Relaxed crystal structures

Sm3Bi5O12 (P1), relaxed in HSE06:
{"group": "P1", "cell": {"a": 9.707, "b": 9.582, "c": 9.583, "alpha": 108.65, "beta": 109.33, "gamma": 110.04}, "sites": [["Sm", "1a", 0, 0, 0], ["Sm", "1a", 0.0031, 0.4891, 0.5033], ["Sm", "1a", 0.0242, 0.7662, 0.2407], ["Sm", "1a", 0.2151, 0.2307, 0.4623], ["Sm", "1a", 0.4778, 0.9677, 0.4762], ["Sm", "1a", 0.5087, 0.4773, -0.0135], ["Bi", "1a", 0.2553, 0.956, 0.7114], ["Bi", "1a", 0.251, 0.4535, 0.2319], ["Bi", "1a", 0.257, 0.739, 0.0265], ["Bi", "1a", 0.4802, 0.712, 0.7556], ["Bi", "1a", 0.5483, 0.2762, 0.2431], ["Bi", "1a", 0.7248, 0.2411, 0.9705], ["Bi", "1a", 0.732, 0.4859, 0.7536], ["Bi", "1a", 0.7397, -0.0082, 0.2582], ["Bi", "1a", 0.7841, 0.7347, 0.5125], ["Bi", "1a", 0.9963, 0.2207, 0.7562], ["O", "1a", 0.0303, 0.2699, 0.5548], ["O", "1a", 0.0691, 0.8026, 1.0223], ["O", "1a", 0.0345, 0.0172, 0.7691], ["O", "1a", 0.2041, 0.743, 0.7678], ["O", "1a", 0.2462, 0.401, 0.9289], ["O", "1a", 0.2101, 0.4784, 0.4439], ["O", "1a", 0.2325, 0.7046, 0.2515], ["O", "1a", 0.2596, 0.2251, 0.2424], ["O", "1a", 0.2647, 0.0148, 0.4777], ["O", "1a", 0.474, 0.2091, 0.9533], ["O", "1a", 0.482, 0.4321, 0.7094], ["O", "1a", 0.4656, -0.0222, 0.2266], ["O", "1a", 0.4635, 0.9118, 0.6914], ["O", "1a", 0.5899, 0.523, 0.2563], ["O", "1a", 0.5698, 0.7508, 0.0295], ["O", "1a", 0.7145, 0.9019, 0.4311], ["O", "1a", 0.7246, 0.8121, 0.7977], ["O", "1a", 0.6739, 0.2373, 0.6878], ["O", "1a", 0.7499, 0.4475, 0.5168], ["O", "1a", 0.7797, 0.4965, 0.0262], ["O", "1a", 0.7793, 0.2999, 0.2303], ["O", "1a", 0.9555, 0.9764, 0.2315], ["O", "1a", 0.9992, 0.2675, 0.0443], ["O", "1a", 0.9755, 0.7193, 0.4515]]}
